Relaxed structures: ZrPdAs

In ZrPdAs, one As atom in 9 (next to 3 Pd and 6 Zr) was replaced by Al or Bi. All runs used one cell of 27 atoms, in which the atoms and the lattice relaxed.

Al substituting for As (next to 3 Pd and 6 Zr) in ZrPdAs (P31m), 1 in 9, relaxed in r2SCAN:
{"group": "R3", "cell": {"a": 11.682, "c": 11.853}, "sites": [["Al", "3a", 0, 0, 0.4991], ["As", "3a", 0, 0, 0.166], ["As", "3a", 0, 0, 0.8348], ["As", "9b", 0.0005, 0.3356, 0.1667], ["As", "9b", 0.0015, 0.6698, 0.6666], ["Pd", "9b", 0.0833, 0.8417, 0.4989], ["Pd", "9b", 0.0867, 0.5798, 0.501], ["Pd", "9b", 0.087, 0.5793, 0.8334], ["Zr", "9b", 0.1964, 0.0609, 0.667], ["Zr", "9b", 0.1976, 0.0625, 0.0005], ["Zr", "9b", 0.1983, 0.0636, 0.3327]]}

Al substituting for As (next to 3 Pd and 6 Zr) in ZrPdAs (P31m), 1 in 9, relaxed in PBEsol:
{"group": "R3", "cell": {"a": 11.567, "c": 11.772}, "sites": [["Al", "3a", 0, 0, 0.8325], ["As", "3a", 0, 0, 0.1674], ["As", "3a", 0, 0, 0.4999], ["As", "9b", 0.0007, 0.3353, 0.5], ["As", "9b", 0.0008, 0.6692, 0.9999], ["Pd", "9b", 0.0833, 0.8398, 0.8327], ["Pd", "9b", 0.086, 0.8387, 0.1676], ["Pd", "9b", 0.0863, 0.8393, 0.4998], ["Zr", "9b", 0.1965, 0.4698, 0.6674], ["Zr", "9b", 0.1967, 0.0612, 0.3337], ["Zr", "9b", 0.197, 0.468, 0.3323]]}

Bi substituting for As (next to 3 Pd and 6 Zr) in ZrPdAs (P31m), 1 in 9, relaxed in r2SCAN:
{"group": "R3", "cell": {"a": 11.748, "c": 12.013}, "sites": [["As", "3a", 0, 0, 0.1709], ["As", "3a", 0, 0, 0.8296], ["As", "9b", 0.0003, 0.6662, 0.0006], ["As", "9b", 0.0008, 0.3322, 0.1661], ["Bi", "3a", 0, 0, 0.4983], ["Pd", "9b", 0.073, 0.5725, 0.1713], ["Pd", "9b", 0.0856, 0.8418, 0.1657], ["Pd", "9b", 0.0882, 0.8431, 0.8309], ["Zr", "9b", 0.1898, 0.4557, 0.9952], ["Zr", "9b", 0.191, 0.4585, 0.3372], ["Zr", "9b", 0.1928, 0.0622, 0.0002]]}

Bi substituting for As (next to 3 Pd and 6 Zr) in ZrPdAs (P31m), 1 in 9, relaxed in PBEsol:
{"group": "R3", "cell": {"a": 11.632, "c": 11.915}, "sites": [["As", "3a", 0, 0, 0.1694], ["As", "3a", 0, 0, 0.8309], ["As", "9b", 0, 0.6674, 0.0005], ["As", "9b", 0.0003, 0.3352, 0.8329], ["Bi", "3a", 0, 0, 0.4987], ["Pd", "9b", 0.0731, 0.5742, 0.1698], ["Pd", "9b", 0.0849, 0.8397, 0.1663], ["Pd", "9b", 0.0876, 0.5788, 0.4981], ["Zr", "9b", 0.1908, 0.4586, 0.9949], ["Zr", "9b", 0.1915, 0.4604, 0.3374], ["Zr", "9b", 0.194, 0.0608, 0.0004]]}
